Relaxed structures: 4H SiC(10-10) on Pmc21 AlGaN2(110) [wurtzite (10-10)]

2 cells of SiC(10-10) on 2 of AlGaN2(110), with [1-210] along [1-10]; the film is strained by +2.1% and +1.1% in the plane and −0.5% along its normal. The learned potential PET-MAD placed the film on the substrate, for up to three pairs of terminations. DFT then relaxed up to 6 Å on each side of the interface, with the rest of the substrate held and the rest of the film rigid, and the same atoms of each slab alone.

The interface (28 Al, 56 C, 28 Ga, 56 N and 56 Si atoms), relaxed in r2SCAN+rVV10:
224
Lattice="0 6.2776 0 -10.1755 0 0 0 0 50.4" pbc="T T F"
N -9.511 0.733 7.183
N -4.424 0.733 7.183
N -9.578 3.94 7.181
N -4.49 3.94 7.181
Al -7.765 0.768 7.405
Al -2.677 0.768 7.405
Ga -7.784 3.917 7.405
Ga -2.696 3.917 7.405
Ga -10.147 2.321 7.957
Ga -5.059 2.321 7.957
Al -10.155 5.492 7.964
N -6.957 5.51 7.996
Al -5.067 5.492 7.964
N -1.869 5.51 7.996
N -7.013 2.312 8.057
N -1.926 2.312 8.057
N -9.598 5.511 9.837
N -4.51 5.511 9.837
N -9.52 2.307 9.878
Al -7.641 2.336 9.898
N -4.433 2.307 9.878
Al -2.553 2.336 9.898
Ga -7.652 5.49 9.897
Ga -2.564 5.49 9.897
Al -10.162 0.778 10.748
N -6.972 0.804 10.739
Al -5.074 0.778 10.748
N -1.885 0.804 10.739
Ga -10.159 3.901 10.751
N -7.039 3.882 10.774
Ga -5.071 3.901 10.751
N -1.951 3.882 10.774
N -9.595 0.807 12.553
Ga -7.634 0.782 12.568
N -4.507 0.807 12.553
Ga -2.546 0.782 12.568
N -9.52 3.876 12.594
Al -7.632 3.909 12.575
N -4.433 3.876 12.594
Al -2.544 3.909 12.575
Al -5.088 2.348 13.477
Al 0 2.348 13.477
N -6.976 2.38 13.458
N -1.889 2.38 13.458
N -7.051 5.449 13.499
N -1.963 5.449 13.499
Ga -5.09 5.475 13.484
Ga -0.002 5.475 13.484
N -9.595 2.379 15.273
Ga -7.634 2.354 15.288
N -4.507 2.379 15.273
Ga -2.546 2.354 15.288
N -9.52 5.448 15.314
N -4.433 5.448 15.314
Al -7.632 5.481 15.295
Al -2.544 5.481 15.295
N -7.051 0.744 16.218
N -1.963 0.744 16.218
Ga -5.09 0.769 16.204
Ga -0.002 0.769 16.204
Al -5.088 3.92 16.197
Al 0 3.92 16.197
N -6.976 3.952 16.178
N -1.889 3.952 16.178
N -9.52 0.743 18.033
N -4.433 0.743 18.033
Al -7.632 0.775 18.015
Al -2.544 0.775 18.015
Ga -7.634 3.926 18.008
Ga -2.546 3.926 18.008
N -9.595 3.951 17.993
N -4.507 3.951 17.993
N -7.051 2.316 18.938
Ga -5.09 2.341 18.924
N -1.963 2.316 18.938
Ga -0.002 2.341 18.924
N -6.976 5.524 18.898
Al -5.088 5.492 18.917
N -1.889 5.524 18.898
Al 0 5.492 18.917
N -9.509 2.272 20.743
N -4.44 2.364 20.721
Al -2.543 2.4 20.707
N -9.576 5.466 20.703
N -4.509 5.572 20.686
Ga -2.546 5.551 20.703
Al -7.631 2.3 20.796
Ga -7.631 5.448 20.787
Al -10.141 0.728 21.617
Al -5.114 0.836 21.584
N -1.86 0.881 21.572
Ga -10.145 3.864 21.642
N -1.938 3.949 21.61
Ga -5.117 3.963 21.585
N -7 0.752 21.758
N -7.057 3.82 21.808
N -4.511 0.998 23.309
Ga -2.576 0.989 23.344
N -4.45 4.062 23.349
N -9.559 0.638 23.404
Al -2.571 4.112 23.354
N -9.489 3.722 23.461
Ga -7.639 0.602 23.701
Al -7.637 3.714 23.708
Al -0.006 2.188 24.315
Al -5.048 2.523 24.269
N -1.909 2.616 24.269
Ga -5.059 5.66 24.273
N -1.985 5.684 24.262
Ga -10.14 5.329 24.418
N -6.933 2.088 24.742
N -6.977 5.144 24.757
Si -2.489 2.88 25.95
Si -2.5 6.013 25.943
C -4.321 2.986 26.008
C -4.332 6.127 26.023
C -6.885 1.682 26.413
C -6.897 4.81 26.409
Si -10.14 1.557 26.677
Si -10.155 4.713 26.723
C -1.858 1.346 26.776
Si -4.979 1.451 26.78
C -1.856 4.493 26.787
Si -4.982 4.576 26.776
Si -7.585 0.035 27.352
Si -7.588 3.177 27.354
C -9.473 3.138 27.538
C -9.469 6.276 27.554
Si -2.502 1.428 28.519
Si -2.505 4.569 28.527
C -4.418 1.461 28.553
C -4.42 4.599 28.552
C -6.953 3.101 29.217
C -6.951 6.241 29.216
Si -10.113 3.084 29.32
Si -10.11 6.224 29.326
Si -5.055 3.043 29.362
C -1.848 3.015 29.359
Si -5.055 6.182 29.361
C -1.847 6.156 29.361
Si -7.591 1.517 30.144
Si -7.591 4.656 30.145
C -9.494 1.514 30.194
C -9.495 4.65 30.195
C -4.417 3.056 31.118
Si -2.504 3.054 31.111
C -4.417 6.195 31.118
Si -2.504 6.193 31.111
Si -10.135 1.484 31.973
C -6.953 1.486 31.979
Si -5.047 1.486 31.989
C -1.865 1.485 31.981
Si -10.135 4.623 31.973
C -6.953 4.625 31.979
Si -5.047 4.625 31.989
C -1.865 4.624 31.981
C -9.504 3.055 32.843
C -9.504 6.194 32.843
Si -7.592 3.055 32.85
Si -7.592 6.194 32.85
C -4.417 1.487 33.766
Si -2.504 1.485 33.759
C -4.417 4.625 33.766
Si -2.504 4.624 33.759
Si -10.135 3.054 34.62
C -6.953 3.055 34.627
Si -5.047 3.055 34.637
C -1.865 3.055 34.629
Si -10.135 6.193 34.62
C -6.953 6.194 34.627
Si -5.047 6.194 34.637
C -1.865 6.194 34.629
C -9.504 1.486 35.491
Si -7.592 1.486 35.498
C -9.504 4.625 35.491
Si -7.592 4.625 35.498
C -4.417 3.056 36.414
Si -2.504 3.054 36.407
C -4.417 6.195 36.414
Si -2.504 6.193 36.407
Si -10.135 1.484 37.268
C -6.953 1.486 37.275
Si -5.047 1.486 37.285
C -1.865 1.485 37.277
Si -10.135 4.623 37.268
C -6.953 4.625 37.275
Si -5.047 4.625 37.285
C -1.865 4.624 37.277
C -9.504 3.055 38.139
Si -7.592 3.055 38.146
C -9.504 6.194 38.139
Si -7.592 6.194 38.146
C -4.407 1.487 39.068
Si -2.472 1.487 39.064
C -4.407 4.626 39.068
Si -2.472 4.625 39.064
Si -10.136 3.055 39.925
Si -5.033 3.057 39.895
C -1.864 3.056 39.909
Si -10.136 6.194 39.925
Si -5.033 6.195 39.895
C -1.864 6.195 39.909
C -6.93 3.056 39.953
C -6.93 6.195 39.953
C -9.496 1.485 40.769
Si -7.638 1.487 40.755
C -9.496 4.624 40.769
Si -7.638 4.626 40.755
C -4.381 3.058 41.715
C -4.381 6.197 41.715
Si -2.427 3.058 41.772
Si -2.427 6.197 41.772
Si -5.03 1.488 42.411
Si -5.03 4.626 42.411
C -1.826 1.489 42.46
C -1.826 4.628 42.46
C -6.849 1.485 42.687
Si -0.016 1.487 42.668
C -6.849 4.624 42.687
Si -0.016 4.626 42.668
Si -7.706 3.055 43.227
Si -7.706 6.194 43.227
C -9.418 3.056 43.254
C -9.418 6.195 43.254

The strained slab of 4H SiC(10-10) alone (56 C and 56 Si atoms), relaxed in r2SCAN+rVV10:
112
Lattice="0 6.2776 0 -10.1755 0 0 0 0 30.72" pbc="T T F"
C -4.324 3.052 6.712
Si -2.602 3.052 6.736
C -4.324 6.191 6.712
Si -2.602 6.191 6.736
Si -5.101 1.483 7.32
C -1.745 1.483 7.299
Si -5.101 4.622 7.32
C -1.745 4.622 7.299
C -6.949 1.483 7.471
C -6.949 4.622 7.471
Si -10.074 1.482 7.562
Si -10.074 4.621 7.562
Si -7.519 3.052 8.219
Si -7.519 6.191 8.219
C -9.451 3.052 8.283
C -9.451 6.191 8.283
C -4.419 1.483 9.196
Si -2.541 1.483 9.199
C -4.419 4.622 9.196
Si -2.541 4.621 9.199
C -1.85 3.052 10.037
C -1.85 6.191 10.037
Si -10.127 3.052 10.086
C -6.953 3.052 10.069
Si -5.05 3.053 10.059
Si -10.127 6.191 10.086
C -6.953 6.191 10.069
Si -5.05 6.191 10.059
C -9.493 1.482 10.925
Si -7.561 1.483 10.922
C -9.492 4.621 10.926
Si -7.561 4.622 10.922
Si -2.501 3.052 11.843
Si -2.501 6.19 11.843
C -4.413 3.053 11.851
C -4.413 6.192 11.851
Si -10.131 1.482 12.705
C -6.949 1.483 12.712
Si -5.044 1.483 12.722
C -1.861 1.483 12.714
Si -10.131 4.62 12.705
C -6.949 4.622 12.712
Si -5.044 4.622 12.722
C -1.861 4.621 12.714
C -9.5 3.052 13.575
Si -7.588 3.053 13.583
C -9.5 6.191 13.575
Si -7.588 6.191 13.583
C -4.413 1.484 14.499
Si -2.501 1.482 14.491
C -4.413 4.623 14.499
Si -2.501 4.621 14.491
Si -10.131 3.051 15.353
C -6.949 3.053 15.36
Si -5.044 3.052 15.37
C -1.861 3.052 15.362
Si -10.131 6.19 15.353
C -6.949 6.191 15.36
Si -5.044 6.191 15.37
C -1.861 6.191 15.362
C -9.5 1.483 16.223
Si -7.588 1.483 16.231
C -9.5 4.622 16.223
Si -7.588 4.622 16.231
C -4.413 3.053 17.147
Si -2.501 3.052 17.139
C -4.413 6.192 17.147
Si -2.501 6.19 17.139
Si -10.131 1.482 18.001
C -6.949 1.483 18.008
Si -5.044 1.483 18.017
C -1.861 1.483 18.01
Si -10.131 4.62 18.001
C -6.949 4.622 18.008
Si -5.044 4.622 18.017
C -1.861 4.621 18.01
C -9.5 3.052 18.871
Si -7.588 3.053 18.879
C -9.5 6.191 18.871
Si -7.588 6.191 18.879
C -4.404 1.484 19.801
Si -2.468 1.484 19.797
C -4.404 4.623 19.801
Si -2.468 4.623 19.797
Si -5.029 3.054 20.628
C -1.86 3.053 20.642
Si -5.029 6.193 20.628
C -1.86 6.192 20.642
Si -10.132 3.052 20.658
C -6.926 3.053 20.685
Si -10.132 6.191 20.658
C -6.926 6.192 20.685
C -9.493 1.482 21.501
Si -7.635 1.484 21.488
C -9.493 4.621 21.501
Si -7.635 4.623 21.488
C -4.378 3.055 22.447
C -4.378 6.194 22.447
Si -2.423 3.056 22.505
Si -2.423 6.194 22.505
Si -5.026 1.485 23.144
Si -5.026 4.623 23.144
C -1.822 1.486 23.192
C -1.822 4.625 23.192
C -6.845 1.483 23.42
Si -0.013 1.484 23.401
C -6.845 4.621 23.42
Si -0.013 4.623 23.401
C -9.415 3.054 23.987
Si -7.702 3.052 23.96
C -9.415 6.192 23.987
Si -7.702 6.191 23.96
